Relaxed point defects in CdP2 (P43212)

Each is one defect in a periodic cell, named by the atoms that it adds and removes. Nearby atoms may have rearranged, and its site needn't be the most stable one. Unless it was free, the lattice is the bulk crystal's, which may come from another functional.

Na in place of one Cd atom (Cd31NaP64, charge +3), relaxed in r2SCAN:
96
Lattice="10.6356 0 0 0 10.6356 0 0 0 19.8375" pbc="T T T"
Cd 3.385 0.837 0.915
Cd 8.608 0.846 0.905
Cd 3.337 6.11 0.917
Cd 8.676 6.123 0.924
P 6.846 4.313 1.224
P 1.564 4.249 1.278
P 1.577 9.622 1.296
P 6.85 9.603 1.27
P 2.609 2.782 2.45
P 7.855 2.816 2.43
P 5.26 5.234 2.439
P 2.552 8.067 2.437
P 7.916 8.123 2.432
P 10.537 10.467 2.387
P 10.536 5.148 2.479
P 5.238 10.505 2.46
P 4.222 3.714 3.587
P 9.477 3.659 3.604
P 4.216 8.965 3.569
P 9.565 9.001 3.63
Cd 5.993 1.861 3.946
Cd 0.671 7.116 3.972
Cd 6.07 7.153 3.953
Na 0.766 1.705 4.249
Cd 8.826 4.686 5.841
Cd 3.53 4.769 5.793
Cd 8.738 9.992 5.833
Cd 3.827 9.598 5.931
P 6.93 1.167 6.214
P 6.994 6.495 6.238
P 1.647 6.493 6.256
P 0.876 2.085 6.997
P 0.151 0.071 7.42
P 7.834 2.802 7.384
P 0.135 5.489 7.417
P 5.484 5.459 7.385
P 7.887 8.124 7.435
P 5.459 0.151 7.451
P 2.757 2.955 7.527
P 2.556 8.073 7.496
P 0.995 3.783 8.544
P 6.364 3.832 8.593
P 6.376 9.134 8.62
P 1.07 9.162 8.643
Cd 9.404 1.658 8.998
Cd 4.553 7.292 8.98
Cd 9.833 7.359 8.985
Cd 4.608 1.995 9.091
Cd 7.311 4.497 10.88
Cd 1.988 9.797 10.939
Cd 7.251 9.766 10.938
Cd 1.944 4.442 10.991
P 3.788 0.988 11.248
P 3.778 6.297 11.185
P 9.101 6.343 11.202
P 9.072 0.946 11.331
P 2.761 2.496 12.413
P 8.051 2.519 12.406
P 0.057 5.436 12.418
P 5.411 5.41 12.388
P 2.766 7.806 12.37
P 8.07 7.825 12.4
P 0.114 0.098 12.466
P 5.402 0.106 12.452
P 1.124 1.626 13.605
P 6.433 1.623 13.602
P 1.131 6.924 13.562
P 6.437 6.909 13.565
Cd 4.649 3.464 13.921
Cd 9.944 3.46 13.934
Cd 4.636 8.739 13.926
Cd 9.961 8.743 13.948
Cd 1.854 0.66 15.838
Cd 7.174 0.653 15.833
Cd 1.833 5.97 15.814
Cd 7.187 5.997 15.821
P 3.686 4.194 16.147
P 9.002 4.181 16.182
P 3.684 9.486 16.161
P 9.012 9.498 16.177
P 2.804 2.566 17.343
P 5.195 5.215 17.328
P 10.519 5.209 17.33
P 2.792 7.857 17.343
P 5.196 10.521 17.323
P 10.516 10.542 17.333
P 8.114 2.544 17.351
P 8.12 7.872 17.37
P 4.313 1.521 18.5
P 9.628 1.53 18.523
P 4.317 6.838 18.507
P 9.631 6.842 18.529
Cd 6.14 3.315 18.841
Cd 0.842 8.657 18.818
Cd 0.829 3.328 18.856
Cd 6.152 8.658 18.85

Na in place of one Cd atom (Cd31NaP64, charge +2, atomic moments summing to 0.5 μB), relaxed in r2SCAN:
96
Lattice="10.6356 0 0 0 10.6356 0 0 0 19.8375" pbc="T T T"
Cd 3.365 0.834 0.919
Cd 8.632 0.853 0.925
Cd 3.326 6.102 0.906
Cd 8.683 6.122 0.93
P 6.847 4.315 1.227
P 1.551 4.253 1.284
P 1.551 9.615 1.277
P 6.861 9.61 1.263
P 7.867 2.824 2.429
P 5.249 5.23 2.431
P 2.557 8.073 2.414
P 7.911 8.118 2.429
P 10.547 10.489 2.414
P 2.602 2.777 2.45
P 10.538 5.154 2.484
P 5.243 10.511 2.452
P 4.218 3.708 3.582
P 9.487 3.661 3.62
P 4.211 8.974 3.559
P 9.556 9.002 3.622
Cd 5.999 1.867 3.935
Cd 0.682 7.129 3.949
Cd 6.059 7.148 3.943
Na 0.777 1.727 4.254
Cd 8.815 4.699 5.826
Cd 3.538 4.775 5.774
Cd 8.735 9.989 5.823
Cd 3.837 9.599 5.923
P 6.926 1.168 6.214
P 1.648 6.496 6.241
P 6.987 6.504 6.241
P 0.865 2.089 7.003
P 0.149 0.07 7.429
P 7.834 2.808 7.379
P 0.144 5.488 7.406
P 5.478 5.461 7.385
P 7.89 8.128 7.439
P 5.458 0.155 7.455
P 2.757 2.958 7.507
P 2.556 8.075 7.488
P 1.006 3.787 8.54
P 6.366 3.839 8.593
P 6.379 9.137 8.622
P 1.073 9.158 8.647
Cd 9.376 1.64 8.992
Cd 4.551 7.293 8.976
Cd 9.838 7.349 8.979
Cd 4.606 2.006 9.088
Cd 7.314 4.492 10.883
Cd 1.987 9.798 10.944
Cd 7.255 9.768 10.943
Cd 1.946 4.441 10.991
P 3.793 0.991 11.247
P 3.782 6.299 11.186
P 9.108 6.339 11.201
P 9.075 0.951 11.329
P 2.763 2.497 12.415
P 8.054 2.518 12.41
P 0.061 5.43 12.422
P 5.414 5.407 12.392
P 2.766 7.805 12.372
P 8.075 7.821 12.399
P 0.112 0.095 12.468
P 5.405 0.107 12.457
P 1.13 1.619 13.606
P 6.435 1.621 13.608
P 1.137 6.915 13.569
P 6.445 6.904 13.568
Cd 4.648 3.463 13.935
Cd 9.947 3.451 13.941
Cd 4.642 8.735 13.93
Cd 9.966 8.739 13.95
Cd 1.861 0.661 15.847
Cd 7.174 0.659 15.846
Cd 1.842 5.974 15.831
Cd 7.177 5.986 15.835
P 3.682 4.183 16.162
P 9.007 4.179 16.179
P 3.689 9.488 16.158
P 9.01 9.495 16.172
P 5.194 5.212 17.32
P 10.519 5.207 17.334
P 2.797 7.861 17.346
P 5.197 10.517 17.322
P 10.515 10.536 17.327
P 8.111 2.549 17.361
P 2.794 2.555 17.355
P 8.116 7.868 17.366
P 4.306 1.514 18.505
P 9.626 1.524 18.52
P 4.305 6.832 18.513
P 9.628 6.839 18.525
Cd 6.13 3.323 18.84
Cd 0.838 8.651 18.82
Cd 0.827 3.326 18.865
Cd 6.141 8.643 18.851

Na in place of one Cd atom (Cd63NaP128, charge -1), relaxed in r2SCAN:
192
Lattice="10.6356 10.6356 0 -10.6356 10.6356 0 0 0 19.8375" pbc="T T T"
Cd -2.009 6.148 0.934
Cd 3.33 6.132 0.958
Cd -1.997 11.446 0.962
Cd 3.341 11.449 0.963
Cd -7.33 11.452 0.967
Cd 8.698 11.465 1.019
Cd -1.983 16.778 0.96
Cd 3.316 16.781 0.954
P -3.856 4.334 1.25
P 1.537 4.301 1.3
P -9.125 9.588 1.272
P -3.812 9.613 1.304
P 1.521 9.612 1.298
P 6.848 9.62 1.297
P -3.788 14.937 1.291
P 1.518 14.928 1.294
P 2.585 2.794 2.434
P -2.79 2.856 2.421
P -0.135 5.221 2.453
P -8.082 8.103 2.457
P -2.768 8.111 2.464
P 2.56 8.111 2.464
P 7.85 8.094 2.462
P -5.438 10.509 2.505
P -0.109 10.506 2.494
P 5.223 10.516 2.497
P -2.769 13.424 2.458
P 2.555 13.424 2.459
P -0.101 15.827 2.497
P 5.185 15.847 2.489
P -5.4 15.853 2.489
P -0.067 21.121 2.514
P -1.254 3.804 3.624
P -6.456 14.333 3.616
P -1.137 19.627 3.629
P -6.47 9.006 3.675
P -1.138 8.999 3.663
P 4.183 9.012 3.659
P -1.138 14.317 3.651
P 4.181 14.324 3.656
Cd 0.666 7.135 3.982
Cd -4.65 7.169 4.003
Cd 5.987 7.168 4.002
Cd -4.667 12.496 3.999
Cd 0.674 12.479 3.996
Cd 6.027 12.499 3.98
Cd 0.674 17.811 4.003
Na 0.599 1.938 4.084
Cd 3.477 4.587 5.909
Cd -1.855 4.671 5.905
Cd 8.863 9.949 5.919
Cd -7.197 9.988 5.935
Cd -1.851 9.962 5.916
Cd 3.484 9.961 5.917
Cd -1.845 15.282 5.902
Cd 3.478 15.283 5.916
P 1.646 6.438 6.247
P 6.993 11.77 6.241
P -3.695 6.471 6.272
P -3.687 11.777 6.258
P 1.64 11.77 6.256
P -3.68 17.093 6.255
P 1.638 17.091 6.264
P -8.993 11.782 6.36
P -2.765 2.766 7.449
P -5.187 5.418 7.433
P 0.137 5.411 7.412
P 2.54 8.07 7.447
P -5.188 10.748 7.432
P 0.135 10.731 7.417
P 5.475 10.74 7.398
P -2.77 13.399 7.448
P -5.179 16.043 7.413
P 0.132 16.04 7.41
P 2.569 2.753 7.536
P -2.789 8.087 7.469
P 7.864 8.074 7.456
P -10.47 10.711 7.49
P 2.54 13.392 7.456
P 2.537 18.703 7.48
P 1.032 3.804 8.644
P -4.29 9.126 8.633
P 1.035 9.104 8.613
P 6.356 9.113 8.61
P -4.259 14.439 8.624
P 1.033 14.425 8.618
P 6.359 14.424 8.618
P 1.025 19.691 8.675
Cd -0.806 7.289 8.947
Cd 4.517 7.293 8.944
Cd 4.524 12.61 8.944
Cd -0.799 1.978 8.957
Cd -6.122 7.303 8.965
Cd -6.091 12.636 8.996
Cd -0.807 12.615 8.952
Cd -0.816 17.903 8.96
Cd -3.32 4.498 10.873
Cd 1.989 4.505 10.887
Cd -8.636 9.811 10.893
Cd -3.331 9.821 10.885
Cd 1.993 9.819 10.867
Cd 7.315 9.821 10.868
Cd -3.325 15.141 10.884
Cd 1.991 15.143 10.871
P -1.506 6.338 11.217
P 3.805 6.342 11.213
P -6.825 11.652 11.233
P -1.515 11.658 11.213
P 3.808 11.657 11.208
P 9.123 11.661 11.221
P -1.517 16.971 11.225
P 3.807 16.978 11.223
P 0.112 0.126 12.421
P -5.203 5.437 12.415
P 0.111 5.444 12.429
P 5.425 5.445 12.418
P -2.544 7.844 12.376
P 2.77 7.848 12.376
P -5.204 10.757 12.436
P 0.111 10.76 12.408
P 5.43 10.759 12.411
P -7.863 13.163 12.387
P -2.547 13.163 12.378
P 2.771 13.162 12.37
P 8.087 13.163 12.385
P 0.111 16.077 12.419
P -2.549 18.482 12.381
P 2.778 18.477 12.397
P 1.144 1.633 13.585
P -4.166 6.943 13.575
P 1.146 6.956 13.581
P 6.46 6.951 13.58
P -4.169 12.272 13.586
P 1.146 12.266 13.57
P 6.46 12.264 13.579
P 1.142 17.583 13.582
Cd -0.671 3.469 13.926
Cd -5.975 8.777 13.931
Cd -0.668 8.791 13.916
Cd 4.648 8.79 13.917
Cd -5.985 14.107 13.926
Cd -0.668 14.103 13.919
Cd 4.649 14.102 13.916
Cd -0.668 19.425 13.922
Cd -3.468 5.989 15.835
Cd 1.845 5.988 15.84
Cd -8.792 11.308 15.847
Cd -3.471 11.31 15.842
Cd 1.844 11.307 15.833
Cd 7.17 11.313 15.842
Cd -3.473 16.623 15.838
Cd 1.841 16.621 15.836
P -1.637 4.179 16.177
P 3.684 4.178 16.179
P -6.951 9.493 16.169
P -1.633 9.502 16.168
P 3.682 9.496 16.171
P 9.004 9.498 16.176
P -1.638 14.806 16.174
P 3.675 14.81 16.165
P -0.127 5.211 17.336
P 5.191 5.213 17.341
P -5.445 10.527 17.331
P -0.127 10.531 17.336
P 5.19 10.53 17.331
P 10.507 10.531 17.346
P -0.132 15.843 17.333
P 5.185 15.846 17.318
P -2.525 2.553 17.383
P -7.847 7.866 17.362
P -2.536 7.879 17.364
P 2.788 7.872 17.375
P -7.848 13.189 17.38
P -2.538 13.189 17.383
P 2.78 13.188 17.371
P -2.531 18.508 17.372
P -6.346 6.829 18.527
P -1.029 6.844 18.52
P 4.297 6.844 18.536
P -6.347 12.142 18.537
P -1.03 12.151 18.539
P 4.287 12.15 18.529
P -1.027 17.468 18.531
P -1.024 1.519 18.552
Cd 0.817 3.338 18.903
Cd -4.51 8.65 18.882
Cd 0.813 8.646 18.881
Cd 6.136 8.658 18.886
Cd -4.522 13.961 18.89
Cd 0.808 13.965 18.879
Cd 6.116 13.967 18.859
Cd 0.82 19.269 18.871

Na in place of one Cd atom (Cd63NaP128, charge +1, atomic moments summing to 1 μB), loosely relaxed in r2SCAN:
192
Lattice="10.6356 10.6356 0 -10.6356 10.6356 0 0 0 19.8375" pbc="T T T"
Cd -1.996 6.13 0.923
Cd -7.279 11.435 0.934
Cd 8.622 11.475 0.948
Cd 3.326 16.754 0.936
Cd 3.336 6.137 0.955
Cd -1.973 11.443 0.954
Cd 3.338 11.446 0.95
Cd -1.972 16.774 0.964
P -3.842 4.316 1.245
P 1.549 4.272 1.291
P -9.108 9.602 1.29
P -3.785 9.601 1.295
P 1.528 9.607 1.293
P 6.832 9.613 1.299
P -3.781 14.939 1.293
P 1.523 14.918 1.297
P -2.802 2.832 2.434
P 2.594 2.776 2.436
P -0.101 21.118 2.448
P -0.117 5.189 2.477
P -8.085 8.086 2.452
P -2.747 8.098 2.457
P 2.559 8.104 2.461
P 7.867 8.111 2.465
P -5.41 10.497 2.494
P -0.095 10.502 2.494
P 5.213 10.51 2.497
P -2.753 13.422 2.451
P 2.56 13.414 2.458
P -0.096 15.818 2.498
P 5.196 15.83 2.481
P -5.395 15.853 2.489
P -1.248 3.772 3.623
P -6.45 8.985 3.643
P -6.432 14.307 3.604
P -1.11 19.632 3.639
P -1.124 8.992 3.657
P 4.181 9.004 3.658
P -1.128 14.307 3.654
P 4.183 14.315 3.652
Cd -4.626 7.144 3.983
Cd 0.676 7.14 3.986
Cd 5.994 7.177 4.003
Cd -4.624 12.474 3.987
Cd 0.685 12.471 3.997
Cd 5.999 12.481 3.995
Cd 0.682 17.78 4.005
Na 0.622 1.875 4.161
Cd -1.848 4.65 5.927
Cd 3.521 4.662 5.867
Cd -7.086 9.867 5.939
Cd -1.824 9.96 5.909
Cd 3.487 9.966 5.912
Cd 8.835 9.951 5.917
Cd -1.83 15.275 5.9
Cd 3.488 15.264 5.916
P 6.99 11.769 6.247
P -3.663 17.094 6.247
P 1.658 6.446 6.252
P -3.683 6.465 6.261
P -3.67 11.768 6.253
P 1.648 11.77 6.255
P 1.646 17.072 6.259
P -8.868 11.695 6.467
P -5.177 5.412 7.423
P 0.155 5.406 7.413
P 2.554 8.077 7.448
P -5.162 10.74 7.443
P 0.144 10.731 7.416
P 5.474 10.737 7.4
P 0.141 16.031 7.412
P -5.168 16.064 7.416
P 2.559 2.795 7.499
P -2.77 8.08 7.455
P 7.874 8.071 7.457
P -10.476 10.729 7.506
P -2.765 13.391 7.45
P 2.549 13.386 7.459
P 7.871 13.395 7.457
P 2.538 18.675 7.485
P -4.27 9.106 8.631
P 1.046 9.105 8.611
P 6.364 9.115 8.608
P 1.041 14.418 8.619
P 6.364 14.425 8.619
P -4.253 14.451 8.607
P 1.028 3.797 8.659
P 1.024 19.686 8.662
Cd -0.827 1.994 8.995
Cd -6.106 7.282 8.975
Cd -0.791 7.292 8.955
Cd 4.519 7.313 8.96
Cd -6.046 12.633 9.022
Cd -0.793 12.61 8.961
Cd 4.528 12.609 8.952
Cd -0.814 17.886 8.964
Cd -3.318 4.493 10.88
Cd 1.999 4.514 10.91
Cd -8.642 9.802 10.899
Cd -3.317 9.821 10.889
Cd 2 9.82 10.87
Cd 7.308 9.814 10.875
Cd -3.325 15.134 10.895
Cd 1.995 15.133 10.875
P -1.506 6.337 11.212
P 3.81 6.345 11.214
P 9.117 11.65 11.23
P -6.839 11.652 11.231
P -1.509 11.656 11.214
P 3.811 11.657 11.208
P -1.512 16.967 11.226
P 3.81 16.964 11.223
P 0.113 0.125 12.422
P -5.198 5.435 12.416
P 0.11 5.447 12.427
P 5.43 5.449 12.417
P -2.537 7.845 12.376
P 2.775 7.851 12.376
P -5.202 10.764 12.421
P 0.119 10.759 12.408
P 5.431 10.758 12.411
P -7.863 13.166 12.391
P -2.538 13.161 12.381
P 2.777 13.161 12.373
P 8.086 13.158 12.388
P 0.117 16.073 12.419
P -2.545 18.48 12.38
P 2.782 18.47 12.394
P 1.145 1.634 13.583
P -4.163 6.95 13.568
P 1.151 6.957 13.578
P 6.466 6.953 13.581
P -4.168 12.272 13.577
P 1.154 12.263 13.571
P 6.46 12.261 13.58
P 1.146 17.584 13.58
Cd -0.67 3.469 13.923
Cd -5.973 8.783 13.924
Cd -0.657 8.794 13.92
Cd 4.653 8.791 13.918
Cd -5.976 14.11 13.925
Cd -0.657 14.1 13.925
Cd 4.653 14.099 13.919
Cd -0.666 19.423 13.922
Cd -3.464 5.991 15.829
Cd 1.853 5.992 15.835
Cd -8.777 11.308 15.835
Cd -3.457 11.313 15.833
Cd 1.852 11.302 15.831
Cd 7.167 11.302 15.835
Cd -3.461 16.624 15.837
Cd 1.845 16.618 15.835
P -1.632 4.18 16.173
P 3.693 4.183 16.173
P -6.938 9.498 16.169
P -1.628 9.501 16.171
P 3.69 9.492 16.171
P 9.009 9.495 16.178
P -1.625 14.813 16.177
P 3.68 14.811 16.164
P -0.121 5.212 17.329
P 5.199 5.215 17.34
P -5.429 10.53 17.329
P -0.119 10.53 17.335
P 5.193 10.529 17.332
P 10.514 10.539 17.332
P -0.121 15.848 17.342
P 5.193 15.847 17.314
P -2.526 2.551 17.367
P -7.831 7.867 17.359
P -2.523 7.873 17.362
P 2.793 7.871 17.372
P -7.838 13.191 17.368
P -2.522 13.19 17.377
P 2.786 13.188 17.367
P -2.525 18.509 17.381
P -1.015 1.527 18.531
P -6.332 6.83 18.525
P -1.017 6.841 18.521
P 4.299 6.837 18.535
P -6.328 12.155 18.522
P -1.016 12.151 18.536
P 4.292 12.151 18.528
P -1.02 17.473 18.541
Cd 6.117 13.961 18.845
Cd 0.831 19.284 18.834
Cd 0.826 3.339 18.876
Cd -4.494 8.646 18.873
Cd 0.821 8.648 18.874
Cd 6.131 8.653 18.877
Cd -4.495 13.968 18.88
Cd 0.819 13.96 18.877

Na in place of one Cd atom (Cd63NaP128, atomic moments summing to 0.5 μB), relaxed in r2SCAN:
192
Lattice="10.6356 10.6356 0 -10.6356 10.6356 0 0 0 19.8375" pbc="T T T"
Cd -2.012 6.143 0.921
Cd -7.31 11.403 0.934
Cd 3.315 16.77 0.946
Cd 3.337 6.144 0.963
Cd -1.988 11.447 0.959
Cd 3.335 11.45 0.956
Cd 8.668 11.449 0.982
Cd -1.982 16.777 0.963
P -3.857 4.324 1.237
P 1.544 4.279 1.286
P -9.131 9.586 1.28
P -3.799 9.605 1.301
P 1.521 9.611 1.298
P 6.832 9.614 1.298
P -3.792 14.94 1.297
P 1.515 14.925 1.296
P -2.807 2.843 2.422
P 2.608 2.786 2.411
P -0.123 5.211 2.472
P -8.085 8.097 2.457
P -2.76 8.1 2.465
P 2.555 8.11 2.467
P 7.853 8.104 2.464
P -5.425 10.501 2.503
P -0.106 10.505 2.496
P 5.212 10.514 2.496
P -2.765 13.425 2.456
P 2.552 13.42 2.458
P -0.102 15.825 2.5
P 5.187 15.838 2.483
P -5.402 15.857 2.499
P -0.083 21.133 2.493
P -1.291 3.828 3.618
P -6.445 14.314 3.614
P -1.129 19.636 3.631
P -6.467 9.003 3.669
P -1.134 8.997 3.662
P 4.18 9.01 3.661
P -1.136 14.313 3.654
P 4.177 14.32 3.652
Cd 0.674 7.149 3.998
Cd -4.649 7.159 3.995
Cd 5.994 7.178 4.01
Cd -4.641 12.479 3.997
Cd 0.677 12.476 3.999
Cd 5.999 12.488 3.996
Cd 0.671 17.804 4.007
Na 0.592 1.953 4.096
Cd 3.497 4.595 5.921
Cd 8.861 9.949 5.923
Cd -7.173 9.963 5.936
Cd -1.84 9.964 5.916
Cd 3.483 9.963 5.918
Cd -1.837 15.279 5.904
Cd 3.477 15.278 5.916
Cd -1.851 4.654 5.952
P 1.661 6.438 6.25
P 6.993 11.766 6.242
P -3.696 6.467 6.265
P -3.681 11.775 6.259
P 1.642 11.769 6.256
P -3.67 17.092 6.255
P 1.64 17.088 6.264
P -8.965 11.771 6.365
P -5.188 5.415 7.429
P 0.151 5.411 7.415
P 2.549 8.072 7.449
P -5.181 10.745 7.438
P 0.138 10.73 7.418
P 5.475 10.737 7.398
P -2.764 13.395 7.45
P -5.169 16.047 7.416
P 0.136 16.039 7.413
P 2.573 2.753 7.531
P -2.783 8.081 7.461
P 7.871 8.073 7.457
P -10.467 10.721 7.484
P 2.543 13.39 7.456
P 7.868 13.389 7.463
P 2.536 18.701 7.48
P 1.037 3.8 8.645
P -4.282 9.118 8.631
P 1.039 9.102 8.612
P 6.36 9.113 8.608
P -4.249 14.442 8.623
P 1.036 14.422 8.618
P 6.358 14.424 8.62
P 1.025 19.696 8.669
Cd 4.521 7.296 8.95
Cd 4.524 12.608 8.947
Cd -0.798 1.978 8.97
Cd -6.122 7.297 8.969
Cd -0.799 7.289 8.951
Cd -6.074 12.641 9.01
Cd -0.8 12.612 8.956
Cd -0.81 17.903 8.965
Cd -3.321 4.495 10.877
Cd 1.993 4.508 10.892
Cd -8.637 9.808 10.895
Cd -3.328 9.822 10.89
Cd 1.995 9.819 10.868
Cd 7.312 9.819 10.87
Cd -3.322 15.142 10.888
Cd 1.992 15.14 10.873
P -1.507 6.336 11.214
P 3.807 6.342 11.213
P -6.827 11.651 11.232
P -1.515 11.659 11.213
P 3.808 11.656 11.207
P 9.122 11.656 11.222
P -1.516 16.972 11.226
P 3.808 16.973 11.225
P 0.112 0.126 12.42
P -5.202 5.436 12.416
P 0.112 5.445 12.426
P 5.428 5.446 12.416
P -2.542 7.842 12.375
P 2.772 7.849 12.374
P -5.204 10.759 12.434
P 0.112 10.76 12.407
P 5.429 10.758 12.41
P -7.862 13.164 12.387
P -2.546 13.164 12.38
P 2.772 13.162 12.37
P 8.086 13.16 12.384
P 0.112 16.078 12.419
P -2.548 18.483 12.381
P 2.779 18.475 12.396
P 1.145 1.634 13.582
P -4.166 6.945 13.573
P 1.147 6.957 13.578
P 6.463 6.952 13.579
P -4.168 12.272 13.584
P 1.149 12.264 13.57
P 6.459 12.263 13.578
P 1.143 17.584 13.583
Cd -0.671 3.468 13.921
Cd -5.976 8.778 13.929
Cd -0.666 8.793 13.916
Cd 4.649 8.79 13.915
Cd -5.981 14.108 13.922
Cd -0.664 14.102 13.919
Cd 4.65 14.101 13.917
Cd -0.667 19.425 13.92
Cd -3.468 5.989 15.832
Cd 1.849 5.989 15.834
Cd -8.787 11.305 15.838
Cd -3.466 11.312 15.839
Cd 1.847 11.305 15.831
Cd 7.167 11.307 15.836
Cd -3.469 16.622 15.835
Cd 1.842 16.62 15.833
P -1.635 4.178 16.172
P 3.688 4.18 16.174
P -6.946 9.493 16.171
P -1.633 9.502 16.171
P 3.685 9.492 16.17
P 9.004 9.496 16.177
P -1.632 14.808 16.175
P 3.674 14.81 16.164
P -0.126 5.21 17.33
P 5.193 5.213 17.341
P -5.44 10.529 17.331
P -0.125 10.532 17.337
P 5.189 10.529 17.33
P 10.509 10.534 17.338
P -0.128 15.847 17.337
P 5.185 15.848 17.315
P -2.529 2.552 17.372
P -7.843 7.866 17.362
P -2.529 7.875 17.365
P 2.788 7.871 17.373
P -7.845 13.189 17.37
P -2.532 13.191 17.382
P 2.78 13.188 17.368
P -2.532 18.507 17.374
P -1.026 1.521 18.541
P -6.342 6.83 18.527
P -1.02 6.842 18.52
P 4.295 6.838 18.536
P 4.285 12.15 18.527
P -6.338 12.151 18.529
P -1.024 12.152 18.539
P -1.028 17.469 18.536
Cd 6.11 13.963 18.841
Cd 0.817 3.33 18.877
Cd -4.505 8.646 18.877
Cd 0.817 8.65 18.877
Cd 6.131 8.655 18.879
Cd -4.509 13.967 18.887
Cd 0.812 13.965 18.878
Cd 0.821 19.274 18.853
